Relaxed surfaces of Hg3SiO2F6 (P-3m1)

Miller indices refer to the conventional cell with roughly a = 6.9 Å, c = 5.0 Å. A slab's termination, or an adsorbate's site, needn't be the most stable one. Unless it was free, the lattice is the bulk crystal's, which may come from another functional.

A (10-11) slab (18 F, 9 Hg, 6 O and 3 Si atoms), relaxed in r2SCAN+rVV10 with the first 14 atoms held:
36
Lattice="6.7838 0 0 -3.3919 7.5252 0 0 0 25.1539" pbc="T T F"
F 1.206 1.527 10.741
F 5.578 1.527 10.741
Hg 3.392 2.939 11.39
F -1.206 4.35 12.039
F 1.206 4.35 12.039
O 3.392 1.734 13.018
F 0 6.097 13.107
Hg 1.696 0.645 13.226
Hg 5.088 0.645 13.226
Si 0 4.408 13.226
F 0 2.719 13.344
O 3.392 7.082 13.433
F -1.206 4.466 14.413
F 1.206 4.466 14.413
F -1.036 6.799 7.282
Hg 3.728 0.491 8.06
F 1.111 1.692 8.335
F 5.392 1.721 8.337
F 3.301 7.471 9.401
Si 0.008 1.621 9.555
F -0.079 3.286 9.603
Hg -1.64 5.473 9.75
O 3.427 4.296 9.836
Hg 1.692 5.392 9.829
O 0.064 6.565 9.895
Hg 3.394 5.68 14.965
F 3.394 1.399 15.801
F -1.42 7.13 15.872
F 1.422 7.128 15.872
O 3.394 4.399 16.567
Si 0.001 7.428 16.614
Hg 1.643 3.362 16.799
Hg 5.145 3.362 16.798
O 0.002 2.301 17.072
F 0 5.914 17.261
F 3.393 0.649 18.021

A (01-12) slab (30 F, 15 Hg, 10 O and 5 Si atoms), relaxed in r2SCAN+rVV10 with the first 22 atoms held:
60
Lattice="6.7838 0 0 0 12.656 0 0 0 25.0548" pbc="T T F"
O 0 5.191 10.591
F 1.206 1.878 10.98
F 5.578 1.878 10.98
F 3.392 9.011 11.116
Hg 1.696 4.475 11.436
Hg 5.088 4.475 11.436
F 0 12.594 11.756
F 2.186 7.071 11.892
F 4.598 7.071 11.892
O 3.392 3.758 12.281
Hg 3.392 1.747 12.527
Si 3.392 8.075 12.527
O 3.392 12.393 12.774
F 2.186 9.08 13.163
F 4.598 9.08 13.163
F 0 3.556 13.299
Hg 1.696 11.676 13.619
Hg 5.088 11.676 13.619
F 3.392 7.14 13.939
F 1.206 1.617 14.075
F 5.578 1.617 14.075
O 0 10.96 14.464
F 3.008 5.524 6.872
O 3.246 1.563 7.086
F 6.639 10.513 7.721
Hg 3.155 12.327 7.672
F 4.981 4.626 7.835
Hg 4.973 2.055 7.932
Si 3.615 5.475 8.331
O 3.202 10.392 8.252
F 4.573 6.688 8.835
F 0.03 1.966 8.925
F 2.299 6.23 9.024
Hg 5.001 9.898 9.167
F 3.312 4.178 9.322
Hg 1.501 9.881 9.253
F 1.202 12.585 9.65
F 5.597 12.611 9.633
O 6.646 9.245 10.335
Si 0.022 0.867 10.362
Hg 6.764 7.235 10.456
Hg 6.764 8.915 14.599
Si 0.022 2.628 14.692
O 6.646 6.905 14.72
F 5.597 3.54 15.422
F 1.202 3.566 15.405
F 3.312 11.973 15.733
Hg 1.501 6.27 15.801
Hg 5.001 6.253 15.888
F 2.299 9.921 16.031
F 0.03 1.528 16.13
F 4.573 9.462 16.219
Si 3.615 10.676 16.724
O 3.202 5.759 16.803
Hg 4.973 1.44 17.123
F 4.981 11.525 17.22
F 6.639 5.638 17.334
Hg 3.155 3.824 17.382
O 3.246 1.932 17.968
F 3.008 10.627 18.183

A (10-11) slab (30 F, 15 Hg, 10 O and 5 Si atoms), relaxed in r2SCAN+rVV10 with the first 24 atoms held:
60
Lattice="6.7838 0 0 -3.3919 7.5252 0 0 0 32.4966" pbc="T T F"
O 3.392 1.734 13.018
F 0 6.097 13.107
Hg 1.696 0.645 13.226
Hg 5.088 0.645 13.226
Si 0 4.408 13.226
F 0 2.719 13.344
O 3.392 7.082 13.433
F -1.206 4.466 14.413
F 1.206 4.466 14.413
Hg 3.392 5.877 15.061
F -1.206 7.289 15.71
F 1.206 7.289 15.71
O 3.392 4.672 16.69
F 3.392 1.511 16.778
Hg 1.696 3.584 16.897
Hg 5.088 3.584 16.897
Si 0 7.347 16.897
F 0 5.658 17.016
O 0 2.496 17.104
F -1.206 7.405 18.084
F 1.206 7.405 18.084
Hg 0 1.291 18.733
F 2.186 2.702 19.381
F 4.598 2.702 19.381
F -1.073 6.838 7.361
Hg 3.697 0.559 8.087
F 1.055 1.797 8.302
F 5.334 1.828 8.3
F 3.234 7.51 9.239
Si -0.045 1.646 9.517
F -0.134 3.3 9.681
Hg -1.656 5.571 9.778
O 3.417 4.392 9.86
Hg 1.67 5.471 9.885
O 0.049 6.649 9.951
F 1.146 1.453 10.69
F 5.498 1.467 10.68
Hg 3.431 3.019 11.395
F -1.209 4.336 12.05
F 1.229 4.314 12.065
O 0 0.064 20.348
F 3.392 4.447 20.495
Si 3.392 2.736 20.565
Hg -1.682 6.493 20.567
Hg 1.681 6.493 20.567
F 3.392 1.039 20.65
O 0 5.354 20.759
F 2.195 2.788 21.757
F 4.589 2.788 21.757
Hg 0 3.988 22.315
F 3.392 7.252 23.133
F -1.968 5.459 23.204
F 1.968 5.459 23.205
O 0 2.72 23.926
Si 3.392 5.754 23.943
Hg 1.75 1.679 24.147
Hg 5.033 1.679 24.147
O 3.392 0.616 24.409
F 3.392 4.239 24.587
F 3.392 6.497 25.352
